Relaxed surfaces of BiFeO3 (R3c)

Miller indices refer to the conventional cell with roughly a = 5.6 Å, c = 13.9 Å. A slab's termination, or an adsorbate's site, needn't be the most stable one. Unless it was free, the lattice is the bulk crystal's, which may come from another functional.

A (01-12) slab (6 Bi, 6 Fe and 18 O atoms), relaxed in r2SCAN+U with the first 10 atoms held:
30
Lattice="5.5866 0 0 0 5.6474 0 0 0 24.5416" pbc="T T F"
O 0.372 2.301 11.201
O 2.421 5.124 11.201
Bi 0 0.076 11.509
Bi 2.793 2.9 11.509
O 4.082 1.18 12.812
O 4.298 4.004 12.812
O 1.132 0.812 13.34
Fe 0 2.595 13.261
O 1.661 3.636 13.34
Fe 2.793 5.419 13.261
O 5.025 2.241 7.333
O 3.355 5.065 7.333
Bi 5.462 0.07 7.521
Bi 2.917 2.894 7.522
O 1.627 1.292 8.839
O 1.167 4.115 8.839
Fe 0.056 2.577 9.265
Fe 2.738 5.401 9.265
O 4.564 0.625 9.405
O 3.816 3.449 9.405
O 5.284 2.386 15.17
O 3.096 5.21 15.17
Bi 0.091 0.112 15.528
Bi 2.702 2.935 15.528
O 1.512 1.221 16.85
O 1.282 4.044 16.85
Fe 5.461 2.668 17.08
Fe 2.919 5.492 17.08
O 4.433 0.969 17.25
O 3.947 3.793 17.25

A (11-20) slab (8 Bi, 8 Fe and 24 O atoms), relaxed in r2SCAN+U:
40
Lattice="5.6474 0 0 0.1208 7.9428 0 0 0 25.4179" pbc="T T F"
O 0.866 1.746 7.427
O 4.51 5.574 7.634
O 2.305 7.493 8.196
Bi 0.211 7.912 8.359
Fe 2.893 5.726 8.535
Fe 2.338 1.816 8.587
Bi 5.625 4.003 8.591
O 2.413 3.772 8.652
O 3.845 1.298 9.743
O 0.827 5.722 9.691
O 1.053 1.311 10.047
O 3.607 5.856 10.325
O 5.042 3.65 10.814
Bi 2.779 0.011 11.25
Fe 5.274 1.736 11.309
Bi 2.811 3.972 11.32
Fe 5.389 5.752 11.297
O 5.134 7.658 11.708
O 3.501 1.905 12.44
O 1.124 5.162 12.59
O 3.949 5.165 12.828
O 0.678 1.906 12.976
O 2.304 7.657 13.713
Fe 2.445 1.738 14.108
Bi 5.63 3.971 14.096
Fe 2.562 5.749 14.122
Bi 5.599 0.009 14.172
O 2.215 3.65 14.603
O 0.778 5.854 15.092
O 3.87 1.315 15.373
O 1.015 1.3 15.675
O 3.648 5.717 15.726
Fe 5.157 1.817 16.832
O 5.231 3.773 16.773
Bi 2.796 4.003 16.828
Fe 5.713 5.726 16.881
Bi 3.03 7.914 17.06
O 5.124 7.493 17.218
O 1.683 5.577 17.781
O 3.688 1.744 17.995

A (0001) slab (6 Bi, 6 Fe and 18 O atoms), relaxed in r2SCAN+U with the first 10 atoms held:
30
Lattice="5.5866 0 0 -2.7933 4.8382 0 0 0 27.6161" pbc="T T F"
Fe 0 3.225 11.866
O 0.372 1.522 12.765
O -1.661 3.755 12.765
O 1.289 4.399 12.765
Bi 2.793 1.613 13.433
Fe 0 0 14.183
O 1.661 0.529 15.083
O 4.298 1.174 15.083
O 2.421 3.135 15.083
Bi 0 3.225 15.75
Fe 0 0 7.743
O 3.917 0.436 8.217
O 1.212 1.228 8.217
O 3.251 3.174 8.217
Bi 0 3.225 8.841
Fe 2.793 1.613 9.394
O -1.129 2.11 10.47
O 1.53 2.805 10.47
O -0.401 4.761 10.47
Bi 0 0 11.078
Fe 2.793 1.613 16.464
O 1.036 2.025 17.399
O -1.558 2.928 17.399
O 0.521 4.723 17.399
Bi 0 0 18.221
Fe 0 3.225 18.773
O -0.851 1.65 19.696
O 1.79 3.276 19.696
O -0.938 4.75 19.696
Bi 2.793 1.613 20.54

A (10-14) slab (8 Bi, 8 Fe and 24 O atoms), relaxed in r2SCAN+U with the first 16 atoms held:
40
Lattice="5.5866 0 0 0 7.9438 0 0 0 25.7534" pbc="T T F"
Bi 2.793 0.14 11.137
Bi 2.793 4.112 11.137
Fe 0 1.888 11.469
Fe 0 5.86 11.469
O 0.372 3.796 11.732
O 5.215 7.768 11.732
O 1.504 1.417 12.877
O 4.082 5.389 12.877
O 4.454 1.94 13.253
O 1.132 5.912 13.253
Bi 0 0.097 13.961
Bi 0 4.069 13.961
Fe 2.793 1.845 14.292
Fe 2.793 5.817 14.292
O 2.421 3.753 14.555
O 3.165 7.725 14.555
O 3.332 5.748 7.107
Bi 4.397 7.725 7.058
O 3.935 1.989 7.407
O 0.352 6.426 7.827
Bi 4.621 4.358 8.107
Fe 2.029 6.048 8.552
O 3.025 7.787 8.727
Fe 2.727 1.95 8.821
O 2.466 3.929 8.826
O 4.351 5.306 10.033
O 1.326 1.482 10.058
O 3.927 2.002 10.392
O 1.677 5.988 10.447
O 1.238 1.396 15.501
O 4.39 5.489 15.475
O 1.733 5.988 16.045
O 3.932 1.935 16.161
Bi 2.91 0.074 16.833
Fe 0.039 5.846 16.773
Bi 2.529 3.712 16.92
Fe 0.16 1.724 17.032
O 0.357 3.901 17.133
O 5.205 7.69 17.296
O 1.813 1.847 17.97
